Relaxed structures: monolayer ZrS2 on VS2

The learned potential PET-MAD placed the sheet on the contact. DFT then relaxed the sheet and the contact's outer planes.

The sheet on a slab of the contact (S22V8Zr3), relaxed in r2SCAN+rVV10:
33
Lattice="0 6.3707 0 -5.5172 -3.1853 0 0 0 29.0864" pbc="T T F"
S -4.598 -1.593 7.123
S -1.839 0 7.123
S -4.598 1.593 7.123
S -1.839 3.185 7.123
V -3.678 0 8.579
V -0.919 1.593 8.579
V -3.678 3.185 8.579
V -0.92 4.778 8.579
S -2.759 -1.593 10.02
S 0 0 10.02
S -2.759 1.593 10.02
S 0 3.185 10.02
S -4.604 -1.578 12.966
S -1.844 0.013 12.966
S -4.604 1.608 12.967
S -1.846 3.2 12.967
V -3.682 0.014 14.409
V -0.926 1.606 14.409
V -3.686 3.203 14.41
V -0.926 4.79 14.41
S -2.763 -1.577 15.87
S -0.011 0.011 15.864
S -2.768 1.614 15.856
S -0.002 3.195 15.857
S -4.358 -2.468 19.128
S -2.519 0.71 19.132
S -0.687 3.907 19.132
Zr -4.36 -0.346 20.568
Zr -0.683 -0.346 20.575
Zr -2.522 2.841 20.569
S -2.524 -1.408 22.014
S -4.359 1.778 22.01
S -0.682 1.78 22.01
